Relaxed structures from a DFT study of O at the coincidence interface of Ru(0001) with TiN(001)

They can include metastable forms and reference structures, such as a clean host or a free molecule. Learned potentials proposed many of the starting structures, and made any amorphous part.

A periodic cell (N44ORu95Ti44), relaxed in r2SCAN with the first 38 atoms held:
184
Lattice="-2.7043 9.368 0 -10.8172 0 0 -0.429 -0.5017 21.4518" pbc="T T T"
Ti -2.168 0.465 18.149
N -4.201 0.799 18.135
Ti -6.295 1.341 18.107
N -8.354 1.766 18.148
Ti -3.885 2.95 18.144
N -5.932 3.42 18.097
Ti -7.97 3.885 18.119
Ti -5.561 5.494 18.135
N -7.658 6.037 18.132
Ti -9.691 6.379 18.146
N -5.207 7.596 18.126
Ti -7.274 8.098 18.121
N -9.36 8.602 18.129
N -10.891 -0.011 18.208
Ti -10.409 2.086 18.245
N -1.807 2.53 18.185
N -10.05 4.297 18.181
Ti -12.274 4.745 18.24
N -3.506 5.061 18.154
N -11.797 6.827 18.204
Ti -3.165 7.312 18.187
Ti -11.395 8.887 18.195
Ru -6.598 -0.209 20.249
Ru -7.976 2.171 20.239
Ru -5.228 7.061 20.241
Ru -3.906 0.036 20.282
Ru -2.406 2.287 20.295
Ru -9.383 4.516 20.277
Ru -3.836 4.66 20.254
Ru -7.951 6.779 20.281
Ru -1.024 -0.087 20.388
Ru -5.298 2.245 20.419
Ru -6.622 4.506 20.42
Ru -10.725 6.883 20.445
Ru -9.309 -0.116 20.604
Ru -13.286 6.917 20.571
Ru -10.657 2.24 20.667
Ru -11.979 4.565 20.661
Ru -4.817 1.172 0.989
Ru -2.104 1.173 1.026
Ru -6.174 3.493 1.038
Ru -3.464 3.523 1.041
Ru -7.519 5.831 1.01
Ru -4.817 5.884 1.017
Ru -8.851 8.172 0.993
Ru -6.171 8.226 0.957
Ru -7.488 1.167 1.081
Ru -8.838 3.53 1.116
Ru -2.144 5.853 1.141
Ru -3.482 8.202 1.053
Ru -10.243 1.177 1.197
Ru -11.613 3.505 1.197
Ru -10.198 5.875 1.152
Ru -11.573 8.211 1.183
Ru -8.885 0.401 3.237
Ru -6.165 0.385 3.171
Ru -3.482 0.392 3.164
Ru -0.806 0.384 3.228
Ru -7.524 2.729 3.187
Ru -4.828 2.729 3.199
Ru -2.158 2.716 3.22
Ru -11.602 5.083 3.246
Ru -8.877 5.079 3.196
Ru -6.171 5.078 3.178
Ru -3.504 5.065 3.188
Ru -12.966 7.419 3.239
Ru -10.235 7.422 3.222
Ru -7.519 7.422 3.171
Ru -4.85 7.421 3.168
Ru -10.244 2.743 3.265
Ru -7.553 1.163 5.328
Ru -4.838 1.172 5.321
Ru -8.903 3.516 5.335
Ru -6.189 3.504 5.306
Ru -7.546 5.856 5.286
Ru -4.822 5.877 5.34
Ru -8.905 8.196 5.291
Ru -6.179 8.225 5.335
Ru -10.283 1.17 5.367
Ru -2.154 1.176 5.384
Ru -11.636 3.507 5.37
Ru -3.495 3.516 5.381
Ru -10.269 5.859 5.353
Ru -2.161 5.853 5.36
Ru -11.632 8.202 5.363
Ru -3.507 8.195 5.363
Ru -7.535 7.426 7.346
Ru -8.918 0.408 7.437
Ru -6.247 0.399 7.398
Ru -7.564 2.715 7.372
Ru -8.945 5.071 7.398
Ru -6.183 5.105 7.362
Ru -10.32 7.416 7.444
Ru -3.54 0.406 7.535
Ru -4.862 2.701 7.507
Ru -10.262 2.757 7.505
Ru -11.618 5.093 7.485
Ru -3.515 5.058 7.528
Ru -12.98 7.399 7.535
Ru -4.875 7.428 7.525
Ru -0.834 0.361 7.551
Ru -2.176 2.699 7.569
Ru -7.588 5.875 9.325
Ru -6.255 3.608 9.381
Ru -8.934 8.165 9.359
Ru -10.315 1.127 9.558
Ru -11.615 3.58 9.586
Ru -8.817 3.616 9.581
Ru -2.053 5.872 9.579
Ru -2.106 1.065 9.732
Ru -5.386 1.217 9.693
Ru -4.992 5.84 9.707
Ru -3.455 8.109 9.672
Ru -11.62 8.204 9.687
Ru -6.398 8.219 9.698
Ru -3.57 3.371 9.778
Ru -10.188 5.893 9.772
O -8.447 1.662 9.972
Ti -4.076 0.822 11.795
N -6.215 1.295 11.771
Ti -5.822 3.369 11.805
N -8.01 3.83 11.814
Ti -3.4 5.162 11.841
N -5.469 5.588 11.827
Ti -7.634 5.983 11.772
N -9.728 6.342 11.842
N -7.168 8.125 11.801
Ti -9.372 8.635 11.765
N -11.404 8.918 11.825
Ti -10.791 0.023 11.902
N -2.049 0.516 11.876
Ti -8.378 1.756 11.853
Ti -1.69 2.602 11.88
N -3.757 3.055 11.864
Ti -10.102 4.197 11.897
N -12.154 4.676 11.889
Ti -11.783 6.775 11.878
N -3.065 7.319 11.866
Ti -5.092 7.665 11.854
N -10.432 2.112 11.963
N -4.167 0.866 13.913
Ti -6.25 1.294 13.935
Ti -3.803 3.002 13.934
N -5.898 3.426 13.904
Ti -7.976 3.856 13.934
Ti -5.523 5.539 13.919
N -7.617 5.973 13.9
Ti -9.701 6.402 13.923
N -5.153 7.683 13.942
Ti -7.25 8.091 13.903
N -9.328 8.523 13.903
N -10.801 0.013 13.974
Ti -2.086 0.463 13.97
N -8.343 1.708 13.958
Ti -10.436 2.105 14.012
N -1.711 2.575 13.983
N -10.075 4.267 13.974
Ti -12.171 4.706 13.986
N -3.433 5.134 13.951
N -11.794 6.823 13.963
Ti -3.065 7.284 13.978
Ti -11.413 8.915 13.962
Ti -4.188 0.832 16.021
N -6.274 1.291 16.032
Ti -8.362 1.724 16.04
N -3.823 2.983 16.046
Ti -5.909 3.415 16.006
N -8.001 3.856 16.043
N -5.547 5.542 16.035
Ti -7.633 5.998 16.014
Ti -5.175 7.651 16.046
N -7.265 8.102 16.025
Ti -9.354 8.56 16.032
Ti -10.822 0.019 16.079
N -2.101 0.432 16.067
N -10.464 2.145 16.127
Ti -1.726 2.587 16.099
Ti -10.098 4.251 16.092
N -12.176 4.692 16.11
Ti -3.458 5.12 16.063
N -9.722 6.404 16.052
Ti -11.804 6.808 16.073
N -3.079 7.244 16.088
N -11.444 8.954 16.085

A periodic cell (N44ORu95Ti44), relaxed in r2SCAN with the first 38 atoms held:
184
Lattice="-2.7043 9.368 0 -10.8172 0 0 -0.429 -0.5017 21.4518" pbc="T T T"
Ti -2.168 0.465 18.149
N -4.201 0.799 18.135
Ti -6.295 1.341 18.107
N -8.354 1.766 18.148
Ti -3.885 2.95 18.144
N -5.932 3.42 18.097
Ti -7.97 3.885 18.119
Ti -5.561 5.494 18.135
N -7.658 6.037 18.132
Ti -9.691 6.379 18.146
N -5.207 7.596 18.126
Ti -7.274 8.098 18.121
N -9.36 8.602 18.129
N -10.891 -0.011 18.208
Ti -10.409 2.086 18.245
N -1.807 2.53 18.185
N -10.05 4.297 18.181
Ti -12.274 4.745 18.24
N -3.506 5.061 18.154
N -11.797 6.827 18.204
Ti -3.165 7.312 18.187
Ti -11.395 8.887 18.195
Ru -6.598 -0.209 20.249
Ru -7.976 2.171 20.239
Ru -5.228 7.061 20.241
Ru -3.906 0.036 20.282
Ru -2.406 2.287 20.295
Ru -9.383 4.516 20.277
Ru -3.836 4.66 20.254
Ru -7.951 6.779 20.281
Ru -1.024 -0.087 20.388
Ru -5.298 2.245 20.419
Ru -6.622 4.506 20.42
Ru -10.725 6.883 20.445
Ru -9.309 -0.116 20.604
Ru -13.286 6.917 20.571
Ru -10.657 2.24 20.667
Ru -11.979 4.565 20.661
Ru -4.79 1.174 0.99
Ru -2.078 1.174 1.028
Ru -6.154 3.496 1.045
Ru -3.436 3.529 1.032
Ru -7.499 5.832 1.018
Ru -4.79 5.89 1.012
Ru -8.831 8.171 1.001
Ru -6.147 8.229 0.951
Ru -7.467 1.172 1.07
Ru -8.822 3.528 1.12
Ru -3.46 8.199 1.063
Ru -10.213 1.182 1.208
Ru -11.583 3.514 1.204
Ru -10.174 5.873 1.152
Ru -2.12 5.86 1.156
Ru -11.553 8.214 1.188
Ru -6.128 0.387 3.153
Ru -3.43 0.388 3.166
Ru -0.751 0.379 3.238
Ru -7.482 2.73 3.205
Ru -4.784 2.735 3.186
Ru -2.11 2.72 3.209
Ru -8.84 5.084 3.213
Ru -6.129 5.081 3.174
Ru -3.464 5.074 3.21
Ru -10.194 7.428 3.214
Ru -7.48 7.422 3.168
Ru -4.797 7.413 3.196
Ru -8.842 0.404 3.259
Ru -10.195 2.747 3.266
Ru -11.556 5.091 3.264
Ru -12.919 7.426 3.259
Ru -7.49 1.181 5.341
Ru -4.769 1.169 5.279
Ru -6.131 3.463 5.327
Ru -7.539 5.886 5.311
Ru -8.851 8.202 5.291
Ru -6.111 8.217 5.335
Ru -10.205 1.177 5.394
Ru -2.06 1.181 5.367
Ru -11.554 3.52 5.37
Ru -8.856 3.519 5.373
Ru -3.396 3.528 5.374
Ru -10.197 5.879 5.369
Ru -4.736 5.894 5.378
Ru -2.101 5.868 5.384
Ru -11.557 8.214 5.395
Ru -3.436 8.199 5.392
O -6.158 5.075 6.469
Ru -6.113 0.384 7.373
Ru -7.548 2.694 7.45
Ru -4.695 2.68 7.395
Ru -7.501 7.478 7.365
Ru -3.395 0.415 7.48
Ru -2.051 2.712 7.546
Ru -10.176 2.771 7.542
Ru -11.534 5.112 7.522
Ru -8.914 5.067 7.469
Ru -10.203 7.455 7.507
Ru -0.714 0.343 7.604
Ru -8.825 0.449 7.566
Ru -3.405 5.06 7.554
Ru -12.884 7.427 7.574
Ru -4.764 7.441 7.559
Ru -6.058 3.709 9.176
Ru -7.288 5.821 9.197
Ru -4.769 1.177 9.435
Ru -8.786 8.247 9.432
Ru -7.314 1.252 9.62
Ru -11.462 3.598 9.594
Ru -1.969 5.872 9.608
Ru -6.247 8.203 9.589
Ru -10.154 1.337 9.732
Ru -3.432 3.441 9.736
Ru -8.674 3.623 9.741
Ru -3.345 8.089 9.73
Ru -2.047 1.047 9.777
Ru -4.804 5.84 9.759
Ru -10.114 5.956 9.752
Ru -11.479 8.351 9.764
Ti -5.899 3.307 11.635
Ti -7.729 6.028 11.648
Ti -4.143 0.795 11.809
N -6.352 1.281 11.778
N -3.82 3.049 11.834
N -8.063 3.818 11.807
N -5.52 5.58 11.813
N -9.77 6.344 11.843
N -7.25 8.11 11.773
Ti -9.443 8.578 11.826
Ti -10.859 0.025 11.895
N -2.105 0.511 11.879
Ti -8.454 1.72 11.861
N -10.474 2.082 11.867
Ti -1.75 2.619 11.865
Ti -10.154 4.228 11.883
N -12.198 4.697 11.893
Ti -3.426 5.156 11.868
Ti -11.838 6.783 11.895
N -3.107 7.32 11.882
Ti -5.14 7.659 11.855
N -11.475 8.88 11.882
N -4.219 0.864 13.906
Ti -6.305 1.314 13.921
N -8.393 1.71 13.946
Ti -3.855 2.998 13.922
N -5.938 3.418 13.866
Ti -8.005 3.875 13.898
Ti -5.576 5.51 13.878
N -7.65 5.969 13.873
Ti -9.731 6.378 13.944
N -5.196 7.677 13.935
Ti -7.287 8.074 13.913
N -9.369 8.522 13.917
N -10.848 0.014 13.977
Ti -2.125 0.474 13.961
Ti -10.481 2.116 13.989
N -1.753 2.575 13.97
N -10.11 4.261 13.966
Ti -12.201 4.699 13.99
N -3.475 5.128 13.954
N -11.83 6.816 13.971
Ti -3.108 7.282 13.985
Ti -11.466 8.913 13.977
Ti -4.21 0.829 16.012
N -6.299 1.297 16.026
Ti -8.389 1.727 16.05
N -3.846 2.982 16.039
Ti -5.93 3.415 16.01
N -8.017 3.854 16.024
N -5.568 5.539 16.022
Ti -7.645 6.002 16.017
Ti -5.196 7.641 16.038
N -7.284 8.099 16.026
Ti -9.368 8.563 16.026
Ti -10.847 0.026 16.08
N -2.122 0.432 16.062
N -10.481 2.143 16.105
Ti -1.749 2.591 16.091
Ti -10.112 4.247 16.087
N -12.195 4.69 16.11
Ti -3.481 5.113 16.059
N -9.737 6.401 16.053
Ti -11.828 6.804 16.076
N -3.101 7.245 16.09
N -11.465 8.957 16.086

A periodic cell (N44ORu95Ti44), relaxed in r2SCAN with the first 38 atoms held:
184
Lattice="-2.7043 9.368 0 -10.8172 0 0 -0.429 -0.5017 21.4518" pbc="T T T"
Ti -2.168 0.465 18.149
N -4.201 0.799 18.135
Ti -6.295 1.341 18.107
N -8.354 1.766 18.148
Ti -3.885 2.95 18.144
N -5.932 3.42 18.097
Ti -7.97 3.885 18.119
Ti -5.561 5.494 18.135
N -7.658 6.037 18.132
Ti -9.691 6.379 18.146
N -5.207 7.596 18.126
Ti -7.274 8.098 18.121
N -9.36 8.602 18.129
N -10.891 -0.011 18.208
Ti -10.409 2.086 18.245
N -1.807 2.53 18.185
N -10.05 4.297 18.181
Ti -12.274 4.745 18.24
N -3.506 5.061 18.154
N -11.797 6.827 18.204
Ti -3.165 7.312 18.187
Ti -11.395 8.887 18.195
Ru -6.598 -0.209 20.249
Ru -7.976 2.171 20.239
Ru -5.228 7.061 20.241
Ru -3.906 0.036 20.282
Ru -2.406 2.287 20.295
Ru -9.383 4.516 20.277
Ru -3.836 4.66 20.254
Ru -7.951 6.779 20.281
Ru -1.024 -0.087 20.388
Ru -5.298 2.245 20.419
Ru -6.622 4.506 20.42
Ru -10.725 6.883 20.445
Ru -9.309 -0.116 20.604
Ru -13.286 6.917 20.571
Ru -10.657 2.24 20.667
Ru -11.979 4.565 20.661
Ru -4.798 1.177 0.989
Ru -2.086 1.176 1.028
Ru -6.159 3.502 1.039
Ru -3.444 3.532 1.042
Ru -7.499 5.835 1.026
Ru -4.798 5.894 1.01
Ru -8.837 8.176 0.997
Ru -6.152 8.233 0.955
Ru -7.472 1.175 1.072
Ru -8.826 3.533 1.125
Ru -3.465 8.205 1.062
Ru -10.218 1.186 1.206
Ru -11.59 3.517 1.203
Ru -10.182 5.879 1.15
Ru -2.122 5.864 1.154
Ru -11.554 8.217 1.19
Ru -6.137 0.397 3.168
Ru -3.446 0.397 3.169
Ru -0.767 0.392 3.235
Ru -7.498 2.74 3.206
Ru -4.794 2.744 3.181
Ru -2.123 2.726 3.213
Ru -8.847 5.089 3.198
Ru -6.14 5.094 3.185
Ru -3.471 5.079 3.194
Ru -10.203 7.433 3.236
Ru -7.49 7.432 3.162
Ru -4.813 7.432 3.197
Ru -8.853 0.413 3.254
Ru -10.206 2.757 3.267
Ru -11.564 5.098 3.262
Ru -12.933 7.436 3.258
Ru -7.516 1.186 5.337
Ru -4.781 1.192 5.289
Ru -6.147 3.537 5.308
Ru -7.504 5.865 5.311
Ru -8.849 8.208 5.304
Ru -6.143 8.222 5.336
Ru -10.226 1.19 5.388
Ru -2.085 1.185 5.379
Ru -11.581 3.53 5.374
Ru -8.869 3.546 5.374
Ru -3.428 3.543 5.365
Ru -10.209 5.875 5.373
Ru -4.79 5.882 5.35
Ru -2.11 5.882 5.371
Ru -11.575 8.224 5.387
Ru -3.457 8.219 5.394
Ru -6.151 0.41 7.347
Ru -7.532 2.75 7.409
Ru -4.766 2.756 7.403
Ru -8.827 5.098 7.444
Ru -6.171 5.14 7.413
Ru -7.474 7.406 7.365
Ru -8.876 0.439 7.536
Ru -3.438 0.416 7.495
Ru -2.093 2.722 7.546
Ru -10.213 2.785 7.543
Ru -11.556 5.125 7.513
Ru -3.454 5.081 7.516
Ru -10.226 7.444 7.475
Ru -0.739 0.392 7.588
Ru -12.915 7.449 7.553
Ru -4.828 7.424 7.558
Ru -6.153 3.533 9.343
Ru -4.872 1.212 9.433
Ru -8.832 8.273 9.388
Ru -7.415 1.203 9.532
Ru -11.502 3.632 9.588
Ru -2.046 5.876 9.565
Ru -6.257 8.224 9.629
Ru -2.108 1.03 9.742
Ru -10.176 1.352 9.723
Ru -8.775 3.546 9.691
Ru -4.92 5.806 9.689
Ru -10.178 5.909 9.719
Ru -3.421 8.085 9.715
Ru -3.467 3.446 9.757
Ru -11.563 8.333 9.759
O -8.143 6.42 9.872
Ti -7.614 5.918 11.608
Ti -4.141 0.801 11.808
N -6.316 1.266 11.8
Ti -8.424 1.732 11.85
N -3.793 3.032 11.846
Ti -5.848 3.358 11.767
N -8.049 3.833 11.777
N -5.525 5.56 11.789
N -7.209 8.109 11.794
Ti -9.443 8.558 11.822
Ti -10.845 0.002 11.881
N -2.1 0.505 11.871
N -10.461 2.067 11.866
Ti -1.736 2.603 11.857
Ti -10.142 4.244 11.894
N -12.183 4.676 11.919
Ti -3.424 5.145 11.858
N -9.795 6.335 11.866
Ti -11.843 6.757 11.886
N -3.11 7.297 11.861
Ti -5.14 7.63 11.854
N -11.468 8.871 11.868
N -4.207 0.854 13.909
Ti -6.296 1.283 13.917
N -8.383 1.705 13.938
Ti -3.824 2.989 13.936
N -5.928 3.41 13.889
Ti -8.007 3.86 13.905
Ti -5.559 5.523 13.916
N -7.643 5.958 13.852
Ti -9.729 6.378 13.944
N -5.187 7.67 13.938
Ti -7.279 8.067 13.89
N -9.362 8.512 13.913
N -10.841 0.003 13.968
Ti -2.116 0.457 13.96
Ti -10.473 2.105 13.978
N -1.739 2.561 13.968
N -10.101 4.252 13.97
Ti -12.197 4.686 13.996
N -3.465 5.12 13.951
N -11.827 6.81 13.966
Ti -3.1 7.269 13.979
Ti -11.461 8.912 13.965
Ti -4.206 0.827 16.019
N -6.295 1.29 16.029
Ti -8.385 1.727 16.047
N -3.84 2.976 16.044
Ti -5.927 3.41 16.003
N -8.014 3.853 16.028
N -5.565 5.536 16.029
Ti -7.644 5.993 16.013
Ti -5.193 7.643 16.037
N -7.281 8.093 16.021
Ti -9.364 8.553 16.024
Ti -10.841 0.016 16.077
N -2.117 0.428 16.062
N -10.477 2.137 16.102
Ti -1.742 2.581 16.094
Ti -10.108 4.248 16.085
N -12.19 4.686 16.114
Ti -3.478 5.11 16.057
N -9.735 6.398 16.055
Ti -11.826 6.801 16.076
N -3.097 7.242 16.087
N -11.461 8.952 16.082

A periodic cell (N44ORu95Ti44), relaxed in r2SCAN with the first 38 atoms held:
184
Lattice="-2.7043 9.368 0 -10.8172 0 0 -0.429 -0.5017 21.4518" pbc="T T T"
Ti -2.168 0.465 18.149
N -4.201 0.799 18.135
Ti -6.295 1.341 18.107
N -8.354 1.766 18.148
Ti -3.885 2.95 18.144
N -5.932 3.42 18.097
Ti -7.97 3.885 18.119
Ti -5.561 5.494 18.135
N -7.658 6.037 18.132
Ti -9.691 6.379 18.146
N -5.207 7.596 18.126
Ti -7.274 8.098 18.121
N -9.36 8.602 18.129
N -10.891 -0.011 18.208
Ti -10.409 2.086 18.245
N -1.807 2.53 18.185
N -10.05 4.297 18.181
Ti -12.274 4.745 18.24
N -3.506 5.061 18.154
N -11.797 6.827 18.204
Ti -3.165 7.312 18.187
Ti -11.395 8.887 18.195
Ru -6.598 -0.209 20.249
Ru -7.976 2.171 20.239
Ru -5.228 7.061 20.241
Ru -3.906 0.036 20.282
Ru -2.406 2.287 20.295
Ru -9.383 4.516 20.277
Ru -3.836 4.66 20.254
Ru -7.951 6.779 20.281
Ru -1.024 -0.087 20.388
Ru -5.298 2.245 20.419
Ru -6.622 4.506 20.42
Ru -10.725 6.883 20.445
Ru -9.309 -0.116 20.604
Ru -13.286 6.917 20.571
Ru -10.657 2.24 20.667
Ru -11.979 4.565 20.661
Ru -4.783 1.17 0.986
Ru -2.072 1.17 1.028
Ru -3.428 3.524 1.037
Ru -7.489 5.828 1.014
Ru -4.783 5.884 1.012
Ru -8.825 8.17 1.005
Ru -6.141 8.225 0.957
Ru -7.455 1.16 1.069
Ru -8.812 3.524 1.124
Ru -6.142 3.497 1.055
Ru -3.449 8.196 1.064
Ru -10.204 1.179 1.209
Ru -11.573 3.51 1.208
Ru -10.164 5.866 1.152
Ru -2.11 5.854 1.159
Ru -11.542 8.209 1.19
Ru -6.113 0.38 3.187
Ru -3.42 0.382 3.171
Ru -0.739 0.373 3.234
Ru -7.47 2.719 3.189
Ru -4.766 2.724 3.186
Ru -2.096 2.707 3.216
Ru -8.822 5.071 3.218
Ru -6.112 5.071 3.184
Ru -3.442 5.061 3.219
Ru -10.175 7.418 3.226
Ru -7.464 7.416 3.166
Ru -4.783 7.411 3.177
Ru -8.824 0.397 3.261
Ru -10.176 2.738 3.272
Ru -11.538 5.083 3.268
Ru -12.903 7.414 3.262
Ru -4.744 1.169 5.311
Ru -6.109 3.49 5.318
Ru -7.459 5.838 5.299
Ru -8.822 8.184 5.311
Ru -6.093 8.206 5.312
Ru -10.185 1.162 5.396
Ru -7.473 1.168 5.361
Ru -2.043 1.163 5.387
Ru -11.537 3.508 5.375
Ru -8.817 3.502 5.37
Ru -3.397 3.505 5.37
Ru -10.171 5.856 5.377
Ru -4.751 5.861 5.365
Ru -2.067 5.852 5.39
Ru -11.538 8.199 5.39
Ru -3.41 8.188 5.386
Ru -7.444 7.404 7.343
Ru -6.108 0.375 7.387
Ru -7.425 2.709 7.432
Ru -4.766 2.755 7.435
Ru -6.057 5.023 7.377
Ru -3.373 0.384 7.481
Ru -2.042 2.694 7.541
Ru -10.15 2.754 7.53
Ru -3.414 5.04 7.542
Ru -11.493 5.082 7.516
Ru -8.812 5.054 7.451
Ru -10.188 7.422 7.491
Ru -4.761 7.409 7.532
Ru -0.683 0.344 7.593
Ru -8.822 0.417 7.562
Ru -12.863 7.405 7.575
Ru -4.783 1.161 9.417
Ru -7.418 5.884 9.362
Ru -8.759 8.169 9.416
Ru -7.357 1.151 9.612
Ru -11.44 3.561 9.569
Ru -1.967 5.805 9.602
Ru -6.231 8.197 9.571
Ru -10.096 1.328 9.714
Ru -3.41 3.417 9.721
Ru -8.654 3.549 9.734
Ru -4.82 5.798 9.687
Ru -3.388 7.989 9.735
Ru -11.478 8.316 9.747
Ru -2.028 1.023 9.761
O -6.608 4.076 9.818
Ru -10.126 5.925 9.761
Ti -5.919 3.415 11.492
N -6.359 1.328 11.73
Ti -4.162 0.822 11.804
N -3.85 3.064 11.804
N -5.529 5.585 11.794
Ti -7.768 6.049 11.819
Ti -5.171 7.651 11.845
N -7.273 8.135 11.79
Ti -9.458 8.593 11.804
Ti -10.881 0.027 11.861
N -2.12 0.521 11.865
Ti -8.456 1.744 11.872
N -10.488 2.091 11.87
Ti -1.755 2.627 11.861
N -8.127 3.825 11.851
Ti -10.185 4.236 11.877
N -12.233 4.717 11.893
Ti -3.451 5.145 11.858
N -9.8 6.359 11.858
Ti -11.854 6.788 11.896
N -3.136 7.322 11.867
N -11.492 8.886 11.871
N -5.95 3.425 13.833
Ti -2.132 0.478 13.949
N -4.232 0.88 13.897
Ti -6.311 1.343 13.889
N -8.405 1.718 13.947
Ti -3.873 3.006 13.907
Ti -8.03 3.864 13.921
N -3.49 5.135 13.947
Ti -5.583 5.51 13.889
N -7.667 5.982 13.9
N -5.212 7.685 13.931
Ti -7.303 8.106 13.918
N -9.386 8.541 13.912
N -10.861 0.018 13.964
Ti -10.499 2.116 13.983
N -1.769 2.581 13.961
N -10.132 4.268 13.968
Ti -12.222 4.704 13.99
Ti -9.765 6.391 13.955
N -11.851 6.826 13.97
Ti -3.122 7.292 13.977
Ti -11.478 8.927 13.967
Ti -4.219 0.838 16.006
N -6.305 1.304 16.015
Ti -8.393 1.729 16.047
N -3.855 2.986 16.034
Ti -5.931 3.418 16.013
N -8.024 3.855 16.03
N -5.572 5.541 16.024
Ti -7.655 6.007 16.001
Ti -5.201 7.646 16.035
N -7.292 8.108 16.029
Ti -9.376 8.572 16.029
Ti -10.854 0.029 16.077
N -2.129 0.435 16.057
N -10.489 2.145 16.104
Ti -1.759 2.591 16.086
Ti -10.127 4.247 16.089
N -12.204 4.694 16.109
Ti -3.489 5.114 16.052
N -9.748 6.407 16.059
Ti -11.836 6.813 16.075
N -3.108 7.249 16.085
N -11.473 8.961 16.083

A slab (N44ORu96Ti44), relaxed in r2SCAN with the first 38 atoms held:
185
Lattice="-2.7043 9.368 0 -10.8172 0 0 0 0 32.19" pbc="T T F"
N -4.201 0.799 12.841
Ti -6.295 1.341 12.812
Ti -3.885 2.95 12.849
N -5.932 3.42 12.803
Ti -7.97 3.885 12.824
Ti -5.561 5.494 12.841
N -7.658 6.037 12.838
N -5.207 7.596 12.832
Ti -7.274 8.098 12.827
N -9.36 8.602 12.834
Ti -2.168 0.465 12.855
N -8.354 1.766 12.853
N -1.807 2.53 12.89
N -10.05 4.297 12.887
Ti -1.456 4.745 12.945
N -3.506 5.061 12.86
Ti -9.691 6.379 12.852
N -11.797 6.827 12.91
Ti -3.165 7.312 12.892
Ti -11.395 8.887 12.901
N -2.778 9.357 12.914
Ti -10.409 2.086 12.95
Ru -7.976 2.171 14.945
Ru -5.228 7.061 14.946
Ru -3.906 0.036 14.987
Ru -2.406 2.287 15.001
Ru -9.383 4.516 14.982
Ru -3.836 4.66 14.959
Ru -7.951 6.779 14.987
Ru -9.302 9.159 14.955
Ru -5.298 2.245 15.125
Ru -6.622 4.506 15.125
Ru -3.728 9.281 15.093
Ru -10.725 6.883 15.151
Ru -2.468 6.917 15.277
Ru -12.013 9.252 15.31
Ru -10.657 2.24 15.373
Ru -11.979 4.565 15.367
O -10.116 4.272 4.409
Ti -10.113 4.27 6.04
N -2.113 0.432 6.523
N -6.298 1.296 6.505
N -10.483 2.118 6.545
N -3.832 2.992 6.516
N -8.003 3.841 6.542
N -5.565 5.543 6.509
N -9.741 6.424 6.544
N -3.101 7.238 6.522
N -7.284 8.104 6.507
N -11.465 8.956 6.523
N -1.396 4.696 6.553
Ti -4.203 0.854 6.66
Ti -8.405 1.724 6.668
Ti -1.742 2.569 6.674
Ti -5.917 3.405 6.651
Ti -3.478 5.129 6.672
Ti -7.653 5.975 6.654
Ti -11.826 6.813 6.677
Ti -5.183 7.678 6.667
Ti -9.38 8.55 6.664
Ti -2.73 9.36 6.68
N -4.206 0.865 8.63
Ti -6.298 1.31 8.647
N -8.394 1.716 8.641
N -5.938 3.425 8.616
Ti -8.091 3.864 8.639
N -3.458 5.115 8.645
Ti -5.565 5.537 8.647
N -7.655 5.972 8.625
Ti -9.753 6.328 8.647
N -5.191 7.671 8.64
Ti -7.288 8.105 8.647
N -9.377 8.523 8.632
N -0.024 0.017 8.653
Ti -2.112 0.432 8.662
Ti -10.474 2.198 8.657
N -1.741 2.566 8.658
Ti -3.822 2.989 8.655
N -10.113 4.268 8.701
Ti -12.14 4.683 8.659
N -11.829 6.82 8.651
Ti -3.101 7.24 8.671
Ti -11.464 8.949 8.667
Ti -0.026 0.008 10.748
Ti -4.198 0.839 10.705
Ti -8.402 1.735 10.726
Ti -5.917 3.414 10.698
Ti -3.475 5.112 10.736
Ti -7.658 5.992 10.697
Ti -11.823 6.806 10.743
Ti -5.185 7.648 10.722
Ti -9.381 8.564 10.715
N -2.115 0.431 10.78
N -6.3 1.294 10.753
N -10.481 2.148 10.815
Ti -1.742 2.578 10.759
N -3.837 2.982 10.77
N -8.027 3.855 10.756
Ti -10.129 4.25 10.837
N -1.371 4.689 10.815
N -5.562 5.54 10.761
N -9.742 6.396 10.776
N -3.096 7.244 10.8
N -7.283 8.101 10.755
N -11.467 8.955 10.8
Ru -6.585 7.726 17.115
Ru -7.893 0.668 17.226
Ru -5.227 0.674 17.15
Ru -2.515 0.671 17.175
Ru -6.587 2.997 17.206
Ru -3.876 3.024 17.188
Ru -7.927 5.329 17.175
Ru -5.229 5.384 17.167
Ru -9.263 7.672 17.159
Ru -3.893 7.699 17.211
Ru -9.245 3.029 17.276
Ru -10.596 5.375 17.3
Ru -2.55 5.353 17.303
Ru -11.975 7.711 17.339
Ru -10.642 0.679 17.355
Ru -1.2 3.008 17.351
Ru -5.225 2.231 19.334
Ru -6.571 4.578 19.334
Ru -3.901 4.571 19.341
Ru -7.919 6.918 19.322
Ru -5.245 6.921 19.325
Ru -9.267 9.25 19.332
Ru -6.583 9.257 19.318
Ru -7.92 2.227 19.358
Ru -2.554 2.221 19.355
Ru -10.623 2.25 19.401
Ru -11.984 4.59 19.391
Ru -9.27 4.578 19.371
Ru -10.617 6.924 19.379
Ru -2.537 6.924 19.381
Ru -11.97 9.272 19.397
Ru -3.899 9.253 19.364
Ru -10.639 0.671 21.511
Ru -7.92 0.673 21.514
Ru -5.223 0.674 21.478
Ru -2.528 0.676 21.505
Ru -9.275 3.016 21.526
Ru -6.572 3.017 21.485
Ru -3.878 3.019 21.505
Ru -1.179 3.014 21.503
Ru -10.63 5.358 21.522
Ru -7.922 5.361 21.488
Ru -5.229 5.363 21.496
Ru -2.531 5.358 21.501
Ru -11.984 7.698 21.518
Ru -9.27 7.701 21.493
Ru -6.579 7.702 21.482
Ru -3.882 7.701 21.499
Ru -7.923 2.236 23.641
Ru -5.228 2.231 23.643
Ru -2.526 2.235 23.645
Ru -9.275 4.579 23.643
Ru -6.578 4.577 23.644
Ru -3.878 4.577 23.64
Ru -10.628 6.921 23.646
Ru -7.927 6.919 23.639
Ru -5.23 6.918 23.638
Ru -2.527 6.919 23.648
Ru -11.984 9.263 23.647
Ru -9.277 9.26 23.639
Ru -6.582 9.258 23.637
Ru -3.879 9.26 23.645
Ru -10.635 2.236 23.65
Ru -11.989 4.577 23.65
Ru -10.632 0.669 25.686
Ru -7.927 0.671 25.688
Ru -5.221 0.672 25.686
Ru -2.527 0.674 25.687
Ru -9.281 3.015 25.69
Ru -6.574 3.014 25.686
Ru -3.879 3.014 25.688
Ru -1.167 3.012 25.686
Ru -10.636 5.358 25.689
Ru -7.925 5.356 25.687
Ru -5.229 5.355 25.688
Ru -2.52 5.358 25.685
Ru -11.985 7.696 25.686
Ru -9.277 7.697 25.687
Ru -6.576 7.697 25.686
Ru -3.876 7.702 25.685
